Relaxed structures: SnS2 on ZnPS3

In the stack, the two sheets are strained by up to about 3% to share a cell.

The stack (P14S80Sn19Zn14), relaxed in r2SCAN+rVV10:
127
Lattice="15.8289 0 0 -7.9145 13.7082 0 0 0 23.5571" pbc="T T F"
S 8.689 0.668 7.006
S 12.031 1.312 7.006
S -0.374 1.925 7.007
S 3.037 2.628 7.006
S 6.38 3.272 7.005
S 9.802 3.884 7.006
S -2.616 4.585 7.006
S 0.726 5.231 7.008
S 4.151 5.843 7.007
S 7.56 6.542 7.006
S 10.902 7.188 7.008
S -1.504 7.8 7.008
S 1.907 8.501 7.008
S 5.248 9.147 7.005
S 8.673 9.758 7.006
S -3.747 10.461 7.008
S -0.405 11.105 7.007
S 3.018 11.717 7.007
S 6.43 12.418 7.006
S -6.058 13.066 7.007
S -2.635 13.676 7.005
P 10.174 1.954 7.506
P 4.523 3.913 7.505
P -1.132 5.87 7.509
P 9.044 7.829 7.507
P 3.392 9.788 7.508
P -2.262 11.749 7.508
P 7.913 13.705 7.507
Zn 3.392 0.652 8.599
Zn 6.783 1.303 8.597
Zn 13.567 2.609 8.598
Zn 1.129 3.261 8.598
Zn 7.914 4.567 8.6
Zn 11.306 5.22 8.597
Zn 2.262 6.526 8.599
Zn 5.653 7.179 8.598
Zn -3.393 8.484 8.599
Zn 0 9.137 8.597
Zn 6.783 10.442 8.598
Zn -5.654 11.096 8.599
Zn 1.129 12.402 8.599
Zn 4.523 13.053 8.599
P 10.172 1.955 9.694
P 4.523 3.913 9.693
P -1.133 5.87 9.698
P 9.043 7.829 9.695
P 3.394 9.787 9.697
P -2.262 11.751 9.696
P 7.913 13.705 9.696
S 10.543 0.026 10.197
S 13.968 0.634 10.197
S 1.479 1.29 10.193
S 4.888 1.976 10.18
S 8.317 2.604 10.195
S 11.663 3.244 10.174
S -0.757 3.94 10.197
S 2.668 4.561 10.188
S 6.011 5.195 10.196
S 9.415 5.902 10.199
S -2.99 6.515 10.2
S 0.349 7.159 10.197
S 3.764 7.858 10.201
S 7.178 8.474 10.177
S 10.526 9.115 10.198
S -1.889 9.821 10.188
S 1.535 10.426 10.189
S 4.876 11.083 10.192
S 8.296 11.774 10.185
S -4.12 12.39 10.199
S -0.772 13.036 10.194
S 2.397 0.406 13.613
S 8.643 1.129 13.611
S -0.937 1.855 13.612
S 5.311 2.581 13.622
S 11.555 3.296 13.627
S 1.971 4.014 13.619
S 8.224 4.738 13.613
S -1.357 5.464 13.611
S 4.889 6.183 13.614
S 11.139 6.905 13.611
S 1.564 7.628 13.614
S 7.815 8.346 13.624
S -1.77 9.062 13.62
S 4.474 9.786 13.615
S -5.105 10.516 13.612
S 1.138 11.239 13.619
S 7.384 11.956 13.617
S -2.192 12.673 13.613
S 4.061 13.396 13.611
Sn 0.31 0.171 15.091
Sn 6.56 0.891 15.091
Sn 12.807 1.61 15.091
Sn 3.224 2.334 15.092
Sn 9.472 3.056 15.092
Sn -0.107 3.777 15.089
Sn 6.142 4.5 15.091
Sn 12.389 5.223 15.092
Sn 2.81 5.943 15.091
Sn 9.059 6.662 15.091
Sn -0.522 7.385 15.091
Sn 5.723 8.105 15.093
Sn -3.856 8.827 15.09
Sn 2.392 9.548 15.091
Sn 8.643 10.271 15.092
Sn -0.939 10.992 15.093
Sn 5.308 11.716 15.09
Sn -4.273 12.434 15.089
Sn 1.976 13.158 15.089
S 4.475 0.652 16.564
S 10.723 1.373 16.566
S 1.143 2.091 16.568
S 7.39 2.814 16.566
S 13.642 3.539 16.564
S 4.058 4.261 16.566
S 10.306 4.981 16.568
S 0.728 5.703 16.565
S 6.974 6.423 16.564
S -2.606 7.141 16.567
S 3.644 7.867 16.568
S 9.893 8.586 16.566
S 0.312 9.31 16.567
S 6.559 10.029 16.564
S -3.022 10.75 16.565
S 3.227 11.474 16.564
S -6.358 12.193 16.566
S -0.109 12.918 16.567
S 6.141 13.641 16.567
